Relaxed structures from a DFT study of GaCl3 adsorbed on α-cristobalite SiO2(101) with 4.9 single silanols per nm²

They can include metastable forms and reference structures, such as a clean host or a free molecule. Learned potentials proposed many of the starting structures, and made any amorphous part.

A slab (Cl3GaH16O64Si32), relaxed in r2SCAN+rVV10 with the first 40 atoms held:
116
Lattice="12.8567 0 0 -2.0524 12.6918 0 0 0 29" pbc="T T F"
H 7.08 2.814 5
H 3.353 5.987 5
H -0.375 9.16 5
H 8.755 12.333 5
H 1.73 0.184 5.474
H 10.859 3.357 5.474
H 7.132 6.53 5.474
H 3.405 9.703 5.474
O 5.86 1.102 6.332
O 2.133 4.275 6.332
O 11.262 7.448 6.332
O 7.535 10.621 6.332
Si 6.589 2.542 6.355
Si 2.862 5.715 6.355
Si -0.866 8.888 6.355
Si 8.264 12.061 6.355
Si 2.254 0.294 6.843
O 9.267 0.518 6.773
Si 11.383 3.467 6.843
O 5.539 3.691 6.773
Si 7.656 6.64 6.843
O 1.812 6.864 6.773
Si 3.929 9.813 6.843
O 10.941 10.037 6.773
O 0 2.816 6.898
O 9.129 5.989 6.898
O 5.402 9.162 6.898
O 1.675 12.335 6.898
Si 5.232 0.017 7.345
O 2.383 1.84 7.29
Si 1.505 3.19 7.345
O 11.512 5.013 7.29
Si 10.634 6.363 7.345
O 7.785 8.186 7.29
Si 6.907 9.536 7.345
O 4.058 11.358 7.29
O 7.806 2.577 7.414
O 4.078 5.75 7.414
O 0.351 8.923 7.414
O 9.48 12.096 7.414
Si 10.775 11.236 7.85
Si 9.107 1.719 7.853
O 10.408 2.675 7.865
Si 5.379 4.895 7.857
O 6.682 5.848 7.862
Si 1.649 8.066 7.853
O 2.954 9.02 7.864
O -0.776 12.188 7.865
O 5.235 0.63 8.842
O 1.524 3.82 8.829
O 10.656 7.002 8.824
O 6.967 10.189 8.813
O 10.531 10.646 9.331
O 8.922 1.145 9.355
O 5.197 4.363 9.374
O 1.454 7.508 9.357
O 9.244 5.303 10.239
O 5.507 8.472 10.159
Si 6.29 9.888 10.231
Si 4.569 0.387 10.294
O 0.1 2.135 10.256
Si 0.869 3.561 10.278
Si 10.001 6.735 10.268
O 1.69 11.69 10.266
O -0.155 4.764 10.618
O 8.96 7.921 10.614
O 5.236 11.072 10.556
O 3.617 1.63 10.668
Si 9.415 1.336 10.889
Si 5.675 4.56 10.913
Si 1.929 7.707 10.893
Si 11.044 10.819 10.856
O -0.351 10.162 11.009
O 10.885 0.729 11.128
O 7.147 3.949 11.14
O 3.416 7.116 11.105
O -1.662 12.38 11.241
O 9.496 2.89 11.301
O 5.784 6.122 11.336
Si 4.955 7.502 11.343
O 2.036 9.266 11.311
O 5.761 0.337 11.399
Si 12.441 1.079 11.383
O 2.032 3.592 11.398
Si 8.7 4.291 11.392
O 11.167 6.77 11.388
O 7.419 9.918 11.381
Si 1.155 10.623 11.372
Si 5.055 12.212 11.674
O 8.363 0.508 11.816
Si 3.364 2.768 11.8
Si -0.377 5.9 11.755
O 0.903 6.887 11.836
Si 8.736 9.05 11.757
O 10.006 10.045 11.829
O 4.63 3.773 11.856
O 5.155 8.335 12.747
O 8.928 4.993 12.843
O 1.283 11.366 12.797
O -0.189 1.731 12.853
H 4.919 10.353 12.985
O 4.881 11.328 13.096
H 0.698 1.648 13.228
O 3.009 2.123 13.24
H 9.822 4.927 13.207
O -0.743 5.21 13.181
H 6.012 8.219 13.183
O 8.364 8.347 13.174
H -0.272 4.412 13.439
H 8.739 7.48 13.364
H 1.584 10.908 13.595
H 3.683 1.603 13.698
Cl 5.852 1.185 14.672
Ga 4.43 11.843 14.972
Cl 2.869 10.411 15.387
Cl 6.252 11.532 16.013

A slab (Cl3GaH16O64Si32), relaxed in r2SCAN+rVV10 with the first 40 atoms held:
116
Lattice="12.8567 0 0 -2.0524 12.6918 0 0 0 29" pbc="T T F"
H 7.08 2.814 5
H 3.353 5.987 5
H -0.375 9.16 5
H 8.755 12.333 5
H 1.73 0.184 5.474
H 10.859 3.357 5.474
H 7.132 6.53 5.474
H 3.405 9.703 5.474
O 5.86 1.102 6.332
O 2.133 4.275 6.332
O 11.262 7.448 6.332
O 7.535 10.621 6.332
Si 6.589 2.542 6.355
Si 2.862 5.715 6.355
Si -0.866 8.888 6.355
Si 8.264 12.061 6.355
Si 2.254 0.294 6.843
O 9.267 0.518 6.773
Si 11.383 3.467 6.843
O 5.539 3.691 6.773
Si 7.656 6.64 6.843
O 1.812 6.864 6.773
Si 3.929 9.813 6.843
O 10.941 10.037 6.773
O 0 2.816 6.898
O 9.129 5.989 6.898
O 5.402 9.162 6.898
O 1.675 12.335 6.898
Si 5.232 0.017 7.345
O 2.383 1.84 7.29
Si 1.505 3.19 7.345
O 11.512 5.013 7.29
Si 10.634 6.363 7.345
O 7.785 8.186 7.29
Si 6.907 9.536 7.345
O 4.058 11.358 7.29
O 7.806 2.577 7.414
O 4.078 5.75 7.414
O 0.351 8.923 7.414
O 9.48 12.096 7.414
Si 9.106 1.72 7.852
O 10.409 2.675 7.863
Si 5.374 4.89 7.852
O 6.68 5.842 7.864
Si 1.652 8.066 7.853
O 2.953 9.021 7.866
Si 10.776 11.24 7.853
O -0.771 12.187 7.865
O 5.26 0.619 8.842
O 1.576 3.839 8.814
O 10.647 6.978 8.84
O 6.933 10.174 8.824
O 5.139 4.313 9.34
O 8.921 1.159 9.353
O 1.464 7.505 9.362
O 10.543 10.701 9.357
O 0.172 2.072 10.154
Si 0.918 3.505 10.236
O 9.175 5.319 10.249
O 5.529 8.463 10.231
Si 4.647 0.365 10.311
Si 9.992 6.712 10.292
Si 6.288 9.896 10.273
O 1.803 11.641 10.315
O 3.617 1.564 10.649
O -0.161 4.665 10.573
O 5.256 11.082 10.635
O 9.029 7.938 10.683
Si 9.415 1.349 10.884
Si 5.665 4.481 10.863
Si 1.963 7.664 10.896
Si 11.068 10.858 10.88
O 7.126 3.819 11.005
O -0.322 10.202 10.999
O 10.906 0.759 11.077
O 3.444 7.077 11.104
Si 12.45 1.11 11.333
O 9.519 2.907 11.308
O 5.81 6.039 11.264
O -1.647 12.409 11.333
O 5.816 0.387 11.422
O 2.05 3.552 11.383
Si 8.638 4.263 11.363
O 11.19 6.652 11.391
Si 4.997 7.429 11.368
O 2.013 9.204 11.375
O 7.458 9.917 11.385
Si 1.194 10.597 11.387
Si -0.331 5.822 11.674
O 8.398 0.535 11.829
Si 3.374 2.702 11.775
O 4.634 3.709 11.843
O 0.934 6.796 11.813
Si 8.775 9.084 11.805
Si 5.086 12.211 11.794
O 10.053 10.075 11.859
O -0.207 1.938 12.74
O 8.776 5.015 12.784
O 5.193 8.121 12.829
O 1.313 11.335 12.833
H -0.478 3.979 13.003
O -0.511 4.955 13.107
H 0.656 1.834 13.166
O 3.001 2.017 13.201
H 6.077 8.063 13.218
O 8.406 8.45 13.247
O 4.908 11.525 13.243
H 4.934 10.565 13.295
H 3.447 1.196 13.431
H 9.054 4.553 13.587
H 1.275 10.796 13.626
H 9.067 7.912 13.701
Cl 11.307 7.549 14.631
Ga 11.912 5.509 14.972
Cl 10.335 4.112 15.428
Cl 0.882 5.218 16.012

A slab (Cl3GaH16O64Si32), relaxed in r2SCAN+rVV10 with the first 40 atoms held:
116
Lattice="12.8567 0 0 -2.0524 12.6918 0 0 0 29" pbc="T T F"
H 7.08 2.814 5
H 3.353 5.987 5
H -0.375 9.16 5
H 8.755 12.333 5
H 1.73 0.184 5.474
H 10.859 3.357 5.474
H 7.132 6.53 5.474
H 3.405 9.703 5.474
O 5.86 1.102 6.332
O 2.133 4.275 6.332
O 11.262 7.448 6.332
O 7.535 10.621 6.332
Si 6.589 2.542 6.355
Si 2.862 5.715 6.355
Si -0.866 8.888 6.355
Si 8.264 12.061 6.355
Si 2.254 0.294 6.843
O 9.267 0.518 6.773
Si 11.383 3.467 6.843
O 5.539 3.691 6.773
Si 7.656 6.64 6.843
O 1.812 6.864 6.773
Si 3.929 9.813 6.843
O 10.941 10.037 6.773
O 0 2.816 6.898
O 9.129 5.989 6.898
O 5.402 9.162 6.898
O 1.675 12.335 6.898
Si 5.232 0.017 7.345
O 2.383 1.84 7.29
Si 1.505 3.19 7.345
O 11.512 5.013 7.29
Si 10.634 6.363 7.345
O 7.785 8.186 7.29
Si 6.907 9.536 7.345
O 4.058 11.358 7.29
O 7.806 2.577 7.414
O 4.078 5.75 7.414
O 0.351 8.923 7.414
O 9.48 12.096 7.414
Si 1.654 8.066 7.85
Si 10.78 11.235 7.847
Si 9.108 1.721 7.85
O 10.41 2.676 7.865
Si 5.372 4.889 7.852
O 6.679 5.84 7.865
O 2.952 9.025 7.861
O -0.779 12.198 7.865
O 5.263 0.669 8.819
O 1.491 3.849 8.816
O 10.664 6.986 8.834
O 6.913 10.175 8.829
O 5.134 4.298 9.337
O 1.488 7.486 9.344
O 10.591 10.634 9.334
O 8.957 1.145 9.354
O 1.743 11.709 10.22
Si 4.592 0.423 10.261
O 0.116 2.225 10.342
Si 0.873 3.666 10.287
O 9.174 5.383 10.279
Si 10.007 6.773 10.291
O 5.529 8.508 10.302
Si 6.282 9.94 10.296
O 3.573 1.632 10.594
O -0.151 4.849 10.649
O 9.006 8 10.607
O 5.268 11.147 10.651
Si 9.411 1.381 10.889
Si 5.668 4.481 10.855
Si 1.989 7.721 10.868
Si -1.752 10.834 10.855
O 7.137 3.83 10.992
O 3.447 7.079 11.114
O -0.278 10.234 11.08
O 10.893 0.783 11.174
O 5.814 6.042 11.229
O 2.135 9.294 11.207
O -1.632 12.42 11.177
Si 12.451 1.085 11.341
O 9.533 2.945 11.26
O 2.084 3.697 11.349
Si 8.643 4.293 11.346
Si 1.261 10.639 11.345
O 5.747 0.427 11.391
O 11.153 6.774 11.43
Si 4.995 7.428 11.398
O 7.47 9.992 11.395
Si 3.343 2.765 11.728
O 8.355 0.609 11.828
Si -0.338 5.983 11.812
O 0.911 7.004 11.823
Si 8.777 9.116 11.761
O 10.069 10.089 11.838
Si 5.034 12.298 11.772
O 4.659 3.692 11.855
O 8.784 4.987 12.809
O 1.442 11.313 12.816
O -0.082 1.639 12.902
O 5.196 8.025 12.89
H 0.871 1.821 13.088
O 2.834 2.05 13.109
H 6.101 8.052 13.226
O 8.417 8.412 13.18
H 2.303 11.203 13.236
O 4.7 11.671 13.23
O -0.391 5.349 13.288
H 3.266 1.244 13.414
H 8.912 7.627 13.436
H 8.92 4.393 13.556
H 11.767 4.749 13.57
H 5.383 11.182 13.697
Cl 8.677 12.195 14.299
Ga 11.81 1.313 14.627
Cl 10.55 3.078 14.784
Cl 0.624 1.295 15.941

A slab (Cl3GaH16O64Si32), relaxed in r2SCAN+rVV10 with the first 40 atoms held:
116
Lattice="12.8567 0 0 -2.0524 12.6918 0 0 0 29" pbc="T T F"
H 7.08 2.814 5
H 3.353 5.987 5
H -0.375 9.16 5
H 8.755 12.333 5
H 1.73 0.184 5.474
H 10.859 3.357 5.474
H 7.132 6.53 5.474
H 3.405 9.703 5.474
O 5.86 1.102 6.332
O 2.133 4.275 6.332
O 11.262 7.448 6.332
O 7.535 10.621 6.332
Si 6.589 2.542 6.355
Si 2.862 5.715 6.355
Si -0.866 8.888 6.355
Si 8.264 12.061 6.355
Si 2.254 0.294 6.843
O 9.267 0.518 6.773
Si 11.383 3.467 6.843
O 5.539 3.691 6.773
Si 7.656 6.64 6.843
O 1.812 6.864 6.773
Si 3.929 9.813 6.843
O 10.941 10.037 6.773
O 0 2.816 6.898
O 9.129 5.989 6.898
O 5.402 9.162 6.898
O 1.675 12.335 6.898
Si 5.232 0.017 7.345
O 2.383 1.84 7.29
Si 1.505 3.19 7.345
O 11.512 5.013 7.29
Si 10.634 6.363 7.345
O 7.785 8.186 7.29
Si 6.907 9.536 7.345
O 4.058 11.358 7.29
O 7.806 2.577 7.414
O 4.078 5.75 7.414
O 0.351 8.923 7.414
O 9.48 12.096 7.414
Si 5.378 4.89 7.848
Si 9.107 1.72 7.852
O 10.407 2.678 7.862
O 6.676 5.852 7.864
Si 1.654 8.064 7.855
O 2.953 9.024 7.863
Si 10.776 11.236 7.853
O -0.775 12.188 7.864
O 5.249 0.653 8.826
O 1.511 3.833 8.826
O 10.664 7.018 8.816
O 6.894 10.197 8.817
O 5.194 4.293 9.338
O 10.544 10.659 9.344
O 8.933 1.15 9.352
O 1.519 7.474 9.356
O 9.157 5.392 10.218
Si 9.965 6.793 10.245
Si 4.566 0.465 10.274
O 0.072 2.195 10.282
Si 0.847 3.617 10.279
O 5.425 8.614 10.297
Si 6.229 10.03 10.269
O 1.666 11.778 10.274
O 8.953 8.018 10.543
O 3.585 1.714 10.569
O -0.164 4.836 10.605
O 5.241 11.246 10.618
Si 9.404 1.402 10.884
Si 5.666 4.536 10.866
Si 1.927 7.748 10.903
Si 11.043 10.865 10.872
O 7.135 3.944 11.145
O 5.782 6.129 11.148
O -0.347 10.235 11.06
O 10.863 0.777 11.159
O 9.534 2.978 11.214
O 2.046 9.326 11.193
O -1.687 12.43 11.239
O 3.399 7.158 11.265
Si 4.96 7.486 11.344
O 5.719 0.484 11.404
Si 12.417 1.129 11.401
O 2.011 3.661 11.403
Si 8.683 4.338 11.363
O 11.11 6.807 11.386
O 7.414 10.023 11.368
Si 1.179 10.678 11.362
Si 3.339 2.802 11.746
Si -0.411 5.966 11.744
Si 8.711 9.122 11.702
O 8.331 0.67 11.841
O 4.603 3.812 11.839
O 0.849 6.977 11.823
O 10.002 10.079 11.845
Si 5.009 12.359 11.791
O 8.913 5.025 12.821
O 1.367 11.335 12.831
O -0.2 1.76 12.878
O 5.395 8.076 12.858
H 6.373 8.189 12.975
O 8.235 8.349 13.067
H 0.706 1.726 13.213
O 2.996 2.062 13.151
H 9.806 4.958 13.186
O -0.768 5.28 13.174
O 4.7 11.687 13.218
H 8.661 7.518 13.309
H 3.489 1.268 13.385
H -0.231 4.548 13.489
H 1.893 10.835 13.469
H 5.359 11.27 13.785
Cl 2.551 8.682 14.431
Ga 4.606 8.127 14.702
Cl 4.94 6.132 15.361
Cl 5.885 9.668 15.493
